Relaxed structures from a DFT study of N2O adsorbed on bare rutile TiO2(110)

They can include metastable forms and reference structures, such as a clean host or a free molecule. Learned potentials proposed many of the starting structures, and made any amorphous part.

A slab (H12N2O79Ti36), relaxed in r2SCAN+rVV10 with the first 54 atoms held:
129
Lattice="10.9719 0 0 3.3121 10.4601 0 0 0 27" pbc="T T F"
H 0.693 0.504 5
H 3.074 2.247 5
H 5.455 3.991 5
H 7.835 5.734 5
H 10.216 7.477 5
H 12.597 9.221 5
H 6.201 1.511 5.433
O 2.484 1.582 5.391
O 4.865 3.325 5.391
H 8.581 3.255 5.433
H 10.962 4.998 5.433
O 7.245 5.068 5.391
H 2.371 6.741 5.433
O 9.626 6.812 5.391
H 4.751 8.485 5.433
O 12.007 8.555 5.391
H 7.132 10.228 5.433
O 3.415 10.299 5.391
O 6.676 0.872 6.001
O 9.057 2.615 6.001
O 11.438 4.358 6.001
O 2.846 6.102 6.001
O 5.227 7.845 6.001
O 7.608 9.588 6.001
Ti 0 0 7.27
Ti 5.486 0 7.27
O 9.032 0.152 7.27
O 4.321 1.591 7.27
Ti 2.381 1.743 7.27
Ti 7.867 1.743 7.27
O 11.413 1.895 7.27
O 6.701 3.335 7.27
Ti 4.761 3.487 7.27
Ti 10.247 3.487 7.27
O 2.821 3.639 7.27
O 9.082 5.078 7.27
Ti 1.656 5.23 7.27
Ti 7.142 5.23 7.27
O 5.202 5.382 7.27
O 11.463 6.821 7.27
Ti 4.037 6.973 7.27
Ti 9.523 6.973 7.27
O 7.583 7.125 7.27
O 2.871 8.565 7.27
Ti 6.417 8.717 7.27
Ti 11.903 8.717 7.27
O 9.963 8.869 7.27
O 5.252 10.308 7.27
O 6.676 0.872 8.538
O 9.057 2.615 8.538
O 11.438 4.358 8.538
O 2.846 6.102 8.538
O 5.227 7.845 8.538
O 7.608 9.588 8.538
O 2.401 1.728 9.304
O 4.791 3.478 9.308
O 7.163 5.217 9.316
O 9.537 6.954 9.308
O 11.927 8.704 9.304
O 3.334 10.446 9.308
O 8.645 0.69 10.546
Ti 1.233 0.833 10.468
O 11.027 2.435 10.546
Ti 3.617 2.583 10.453
O 2.434 4.179 10.545
Ti 6.003 4.326 10.49
Ti 8.363 6.057 10.49
Ti 10.748 7.803 10.453
O 9.575 9.409 10.545
Ti 13.133 9.55 10.468
O 4.741 1.029 10.561
O 7.122 2.772 10.571
O 9.502 4.514 10.571
O 4.814 5.924 10.557
O 11.882 6.258 10.561
O 7.194 7.666 10.557
O 3.29 8.002 10.564
O 5.672 9.746 10.563
Ti 6.708 0.836 10.682
Ti 9.092 2.579 10.682
Ti 11.471 4.324 10.682
Ti 2.878 6.069 10.685
Ti 5.259 7.811 10.688
Ti 7.64 9.556 10.685
O 2.395 1.737 11.842
O 4.764 3.477 11.836
O 9.543 6.977 11.836
O 11.918 8.71 11.842
O 3.327 10.453 11.846
O 7.156 5.224 11.87
O 6.703 0.841 12.527
O 9.09 2.58 12.525
O 11.47 4.331 12.527
O 2.863 6.082 12.53
O 5.245 7.832 12.531
O 7.631 9.574 12.53
Ti 2.4 1.731 13.636
Ti 4.778 3.471 13.627
Ti 9.544 6.962 13.627
Ti 11.921 8.704 13.635
Ti 3.333 10.444 13.64
Ti 7.16 5.219 13.702
O 6.679 3.338 13.91
O 9.097 5.109 13.909
O 5.238 5.32 13.947
O 7.643 7.081 13.947
O 9.085 0.099 13.975
O 4.307 1.614 13.955
Ti 7.887 1.722 14.001
O 11.459 1.838 13.975
Ti 10.273 3.469 14.001
O 2.864 3.579 13.97
Ti 1.677 5.215 14.014
O 11.457 6.85 13.955
Ti 4.054 6.96 14.013
O 2.863 8.59 13.961
Ti 6.436 8.705 14.013
O 10.019 8.818 13.97
O 5.242 10.332 13.961
Ti 8.818 10.445 14.014
O 6.693 0.87 15.076
O 9.052 2.634 15.074
O 11.446 4.35 15.076
O 2.866 6.086 15.079
O 5.254 7.82 15.077
O 7.628 9.573 15.079
N 7.298 5.032 16.113
N 7.736 4.449 16.972
O 8.174 3.865 17.882

A slab (H12N2O79Ti36), relaxed in r2SCAN+rVV10 with the first 54 atoms held:
129
Lattice="10.9719 0 0 3.3121 10.4601 0 0 0 27" pbc="T T F"
H 0.693 0.504 5
H 3.074 2.247 5
H 5.455 3.991 5
H 7.835 5.734 5
H 10.216 7.477 5
H 12.597 9.221 5
H 6.201 1.511 5.433
O 2.484 1.582 5.391
O 4.865 3.325 5.391
H 8.581 3.255 5.433
H 10.962 4.998 5.433
O 7.245 5.068 5.391
H 2.371 6.741 5.433
O 9.626 6.812 5.391
H 4.751 8.485 5.433
O 12.007 8.555 5.391
H 7.132 10.228 5.433
O 3.415 10.299 5.391
O 6.676 0.872 6.001
O 9.057 2.615 6.001
O 11.438 4.358 6.001
O 2.846 6.102 6.001
O 5.227 7.845 6.001
O 7.608 9.588 6.001
Ti 0 0 7.27
Ti 5.486 0 7.27
O 9.032 0.152 7.27
O 4.321 1.591 7.27
Ti 2.381 1.743 7.27
Ti 7.867 1.743 7.27
O 11.413 1.895 7.27
O 6.701 3.335 7.27
Ti 4.761 3.487 7.27
Ti 10.247 3.487 7.27
O 2.821 3.639 7.27
O 9.082 5.078 7.27
Ti 1.656 5.23 7.27
Ti 7.142 5.23 7.27
O 5.202 5.382 7.27
O 11.463 6.821 7.27
Ti 4.037 6.973 7.27
Ti 9.523 6.973 7.27
O 7.583 7.125 7.27
O 2.871 8.565 7.27
Ti 6.417 8.717 7.27
Ti 11.903 8.717 7.27
O 9.963 8.869 7.27
O 5.252 10.308 7.27
O 6.676 0.872 8.538
O 9.057 2.615 8.538
O 11.438 4.358 8.538
O 2.846 6.102 8.538
O 5.227 7.845 8.538
O 7.608 9.588 8.538
O 2.403 1.732 9.305
O 4.782 3.474 9.308
O 7.161 5.216 9.305
O 9.549 6.964 9.308
O 11.923 8.703 9.312
O 3.328 10.444 9.307
Ti 1.226 0.832 10.457
O 11.025 2.435 10.55
Ti 3.61 2.578 10.469
Ti 5.992 4.322 10.468
Ti 8.376 6.068 10.458
O 7.195 7.666 10.55
Ti 10.759 7.813 10.484
Ti 13.126 9.546 10.481
O 8.643 0.693 10.555
O 4.739 1.03 10.563
O 7.121 2.773 10.562
O 2.434 4.178 10.552
O 9.502 4.516 10.561
O 4.815 5.922 10.551
O 11.882 6.259 10.568
O 3.291 8.002 10.566
O 9.575 9.409 10.557
O 5.671 9.746 10.561
Ti 6.707 0.839 10.686
Ti 9.089 2.583 10.685
Ti 11.469 4.325 10.687
Ti 2.878 6.068 10.686
Ti 5.259 7.812 10.685
Ti 7.638 9.556 10.687
O 2.396 1.737 11.844
O 4.777 3.48 11.846
O 7.157 5.223 11.844
O 9.53 6.961 11.84
O 3.332 10.457 11.837
O 11.92 8.71 11.861
O 6.693 0.86 12.529
O 9.077 2.601 12.529
O 11.46 4.335 12.53
O 2.872 6.079 12.529
O 5.252 7.825 12.529
O 7.624 9.573 12.53
Ti 2.399 1.732 13.638
Ti 4.779 3.475 13.641
Ti 7.159 5.218 13.638
Ti 9.535 6.958 13.633
Ti 3.334 10.452 13.628
Ti 11.912 8.698 13.681
O 11.441 6.835 13.931
O 2.874 8.6 13.943
O 9.996 8.809 13.939
O 9.091 0.109 13.951
O 4.312 1.62 13.963
Ti 7.886 1.733 14.008
O 11.465 1.845 13.965
O 6.689 3.36 13.963
Ti 10.266 3.474 14.016
O 2.872 3.587 13.972
O 9.066 5.101 13.959
Ti 1.675 5.216 14.014
O 5.248 5.328 13.972
Ti 4.058 6.961 14.008
O 7.625 7.069 13.967
Ti 6.435 8.705 14.016
O 5.246 10.338 13.956
Ti 8.815 10.449 14.014
O 6.708 0.844 15.077
O 9.077 2.597 15.079
O 11.454 4.35 15.079
O 2.853 6.11 15.077
O 5.238 7.839 15.079
O 7.627 9.576 15.078
O 11.95 8.715 16.115
N 12.845 9.369 16.544
N 13.695 9.99 16.929
